Relaxed crystal structures

As2Se6S (C2/m), relaxed in r2SCAN+D4:
{"group": "C2/m", "cell": {"a": 15.973, "b": 3.588, "c": 7.374, "beta": 105.56}, "sites": [["As", "4i", 0.3346, 0, 0.6689], ["S", "2a", 0, 0, 0], ["Se", "4i", 0.1636, 0, 0.586], ["Se", "4i", 0.1653, 0, 0.0747], ["Se", "4i", 0.4972, 0, 0.2446]]}

Sb2TeS6 (C2/m), relaxed in r2SCAN+D4:
{"group": "C2/m", "cell": {"a": 16.005, "b": 3.747, "c": 7.302, "beta": 101.46}, "sites": [["Sb", "4i", 0.3324, 0, 0.6639], ["Te", "2a", 0, 0, 0], ["S", "4i", 0.1637, 0, 0.5888], ["S", "4i", 0.1705, 0, 0.0808], ["S", "4i", 0.4995, 0, 0.26]]}

As2TeS6 (C2/m), relaxed in r2SCAN+D4:
{"group": "C2/m", "cell": {"a": 15.646, "b": 3.542, "c": 7.174, "beta": 104.11}, "sites": [["As", "4i", 0.327, 0, 0.6617], ["Te", "2a", 0, 0, 0], ["S", "4i", 0.1701, 0, 0.585], ["S", "4i", 0.1737, 0, 0.092], ["S", "4i", 0.4991, 0, 0.2654]]}

Bi2TeSe6 (C2/m), relaxed in r2SCAN+D4:
{"group": "C2/m", "cell": {"a": 16.495, "b": 3.986, "c": 7.699, "beta": 99.7}, "sites": [["Bi", "4i", 0.3313, 0, 0.6716], ["Te", "2a", 0, 0, 0], ["Se", "4i", 0.1548, 0, 0.5904], ["Se", "4i", 0.1718, 0, 0.0541], ["Se", "4i", 0.4896, 0, 0.2513]]}

Po2TeSe6 (C2/m), relaxed in r2SCAN+D4:
{"group": "C2/m", "cell": {"a": 17.125, "b": 4.018, "c": 7.869, "beta": 101.27}, "sites": [["Po", "4i", 0.3342, 0, 0.6695], ["Te", "2a", 0, 0, 0], ["Se", "4i", 0.162, 0, 0.5904], ["Se", "4i", 0.1678, 0, 0.0695], ["Se", "4i", 0.4947, 0, 0.2507]]}

BiSe2 (R-3m), relaxed in r2SCAN+D4:
{"group": "R-3m", "cell": {"a": 4.003, "c": 18.021}, "sites": [["Bi", "3a", 0, 0, 0], ["Se", "6c", 0, 0, 0.2377]]}

TeSe2 (R-3m), relaxed in r2SCAN+D4:
{"group": "R-3m", "cell": {"a": 3.942, "c": 18.901}, "sites": [["Te", "3a", 0, 0, 0], ["Se", "6c", 0, 0, 0.2455]]}
